Relaxed surfaces of SiAs (C2/m)

Miller indices refer to the conventional cell with roughly a = 16.9 Å, b = 3.7 Å, c = 9.9 Å, beta = 109.1°. A slab's termination, or an adsorbate's site, needn't be the most stable one. Unless it was free, the lattice is the bulk crystal's, which may come from another functional.

A (20-1) slab (12 As and 12 Si atoms), relaxed in r2SCAN+rVV10:
24
Lattice="3.6417 0 0 1.8208 10.5299 0 0 0 25.2833" pbc="T T F"
As 3.642 4.832 6.67
As 1.821 1.506 7.29
As 1.821 8.155 7.353
Si 1.821 3.82 7.802
Si 3.642 6.782 8.018
Si 3.642 1.128 8.779
Si 1.821 9.416 9.394
Si 1.821 3.769 10.138
Si 3.642 6.718 10.354
As 3.642 2.402 10.812
As 3.642 9.027 10.882
As 1.821 5.711 11.489
As 1.821 0.825 13.795
As 1.821 8.04 14.401
As 3.642 4.135 14.471
Si 1.821 10.349 14.929
Si 1.821 2.768 15.145
Si 3.642 7.651 15.889
Si 3.642 5.409 16.504
Si 1.821 10.285 17.266
Si 1.821 2.717 17.482
As 3.642 8.912 17.931
As 1.821 5.031 17.994
As 3.642 1.705 18.613

A (20-1) slab (18 As and 18 Si atoms), relaxed in r2SCAN+rVV10 with the first 14 atoms held:
36
Lattice="3.6417 0 0 1.8208 10.5299 0 0 0 31.9097" pbc="T T F"
As 1.821 5.707 11.717
As 1.821 0.829 13.566
As 3.642 4.122 14.246
As 1.821 8.055 14.183
Si 1.821 10.36 14.689
Si 1.821 2.763 14.91
Si 3.642 7.66 15.655
Si 3.642 5.413 16.254
Si 1.821 10.31 17
Si 1.821 2.713 17.221
As 1.821 5.019 17.726
As 3.642 8.951 17.663
As 3.642 1.714 18.343
As 1.821 7.366 20.193
As 3.642 4.837 6.82
As 1.821 1.522 7.424
As 1.821 8.125 7.511
Si 1.821 3.832 7.954
Si 3.642 6.761 8.198
Si 3.642 1.13 8.906
Si 1.821 9.416 9.524
Si 1.821 3.796 10.294
Si 3.642 6.699 10.544
As 3.642 2.414 10.929
As 3.642 9.025 11.005
As 3.642 4.049 20.904
As 1.821 0.129 20.981
Si 3.642 6.374 21.365
Si 1.821 9.278 21.615
Si 1.821 3.657 22.385
Si 1.821 1.413 23.003
Si 3.642 6.312 23.712
Si 1.821 9.242 23.956
As 1.821 4.948 24.398
As 3.642 1.022 24.486
As 3.642 8.236 25.09
